Relaxed structures: I41/amd Sn(110) on Fm-3m Cu(110)

4 cells of Sn(110) on 6 of Cu(110), with [1-1-1] along [1-1-2]; the film is strained by +4.1% and −1.3% in the plane and −0.7% along its normal. The learned potential PET-MAD placed the film on the substrate, for up to three pairs of terminations. DFT then relaxed up to 6 Å on each side of the interface, with the rest of the substrate held and the rest of the film rigid, and the same atoms of each slab alone.

The interface (Cu60Sn24), relaxed in r2SCAN+rVV10:
84
Lattice="2.5239 3.5694 0 -10.0957 7.1388 0 0 0 38.4" pbc="T T F"
Cu -1.258 1.783 7.624
Cu -6.306 5.352 7.624
Cu -3.782 5.352 7.624
Cu -1.258 5.352 7.624
Cu -8.83 8.921 7.624
Cu -6.306 8.921 7.624
Cu -5.044 3.568 8.759
Cu -2.52 3.568 8.759
Cu 0.004 3.568 8.759
Cu -10.092 7.137 8.759
Cu -7.568 7.137 8.759
Cu -5.044 7.137 8.759
Cu -1.257 1.785 10.057
Cu -6.305 5.354 10.057
Cu -3.781 5.354 10.057
Cu -1.257 5.354 10.057
Cu -8.829 8.924 10.057
Cu -6.305 8.924 10.057
Cu 0.001 0 11.292
Cu -5.046 3.569 11.292
Cu -2.523 3.569 11.292
Cu 0.001 3.569 11.292
Cu -7.57 7.139 11.292
Cu -5.046 7.139 11.292
Cu -1.262 1.785 12.53
Cu 1.262 1.785 12.53
Cu -6.31 5.354 12.53
Cu -3.786 5.354 12.53
Cu -1.262 5.354 12.53
Cu -6.31 8.924 12.53
Cu -0.001 0.002 13.786
Cu -2.526 3.563 13.783
Cu -0.001 3.567 13.782
Cu -7.57 7.141 13.789
Cu -5.051 7.141 13.778
Cu -2.529 7.135 13.782
Cu -1.267 1.779 15.039
Cu -3.793 5.341 15.027
Cu -6.311 5.353 15.036
Cu -1.273 5.351 15.031
Cu -8.835 8.92 15.04
Cu -6.315 8.939 15.043
Cu -2.531 3.561 16.299
Cu -0.008 3.558 16.271
Cu 2.514 3.573 16.307
Cu -5.055 7.147 16.254
Cu -2.546 7.118 16.3
Cu -7.565 7.154 16.306
Cu -3.829 5.319 17.523
Cu -1.251 5.34 17.532
Cu -1.277 1.777 17.573
Cu 1.254 1.789 17.554
Cu -6.318 5.37 17.558
Cu -6.3 8.951 17.562
Cu -5.049 7.166 18.704
Cu -0.001 0.006 18.833
Cu -0.011 3.545 18.753
Cu -2.537 3.617 18.833
Cu -2.586 7.032 18.81
Cu -7.562 7.187 18.837
Sn -4.229 5.347 20.344
Sn -1.07 5.328 20.339
Sn 1.092 1.883 20.413
Sn -5.971 8.851 20.459
Sn -6.334 6.418 22.542
Sn 0.21 4.513 22.842
Sn -9.467 7.351 22.844
Sn -3.091 5.57 23.078
Sn -3.258 3.158 24.708
Sn -4.14 7.87 24.673
Sn -7.154 8.57 24.719
Sn -0.223 2.391 24.816
Sn 1.125 4.119 26.845
Sn -2.03 5.011 26.845
Sn -5.185 5.904 26.845
Sn -8.34 6.796 26.845
Sn -1.712 2.778 28.907
Sn -4.867 3.67 28.907
Sn -5.498 8.132 28.907
Sn -8.653 9.024 28.907
Sn -0.451 4.56 30.908
Sn -3.606 5.452 30.908
Sn -6.761 6.345 30.908
Sn -9.916 7.237 30.908

The strained slab of I41/amd Sn(110) alone (Sn24), relaxed in r2SCAN+rVV10:
24
Lattice="2.5239 3.5694 0 -10.0957 7.1388 0 0 0 24" pbc="T T F"
Sn -1.081 2.092 6.931
Sn -1.715 6.554 6.927
Sn -4.866 7.446 6.929
Sn -8.024 8.34 6.927
Sn -0.539 4.318 8.818
Sn -3.692 5.206 8.818
Sn -6.848 6.102 8.817
Sn -7.477 10.561 8.819
Sn 0.314 2.036 10.938
Sn -2.84 2.926 10.94
Sn -3.472 7.39 10.938
Sn -6.625 8.28 10.94
Sn 1.255 4.029 13.005
Sn -1.9 4.921 13.005
Sn -5.054 5.813 13.005
Sn -8.209 6.706 13.005
Sn -1.581 2.687 15.067
Sn -4.736 3.579 15.067
Sn -5.367 8.041 15.067
Sn -8.522 8.934 15.067
Sn -0.321 4.469 17.068
Sn -3.476 5.362 17.068
Sn -6.63 6.254 17.068
Sn -9.785 7.146 17.068
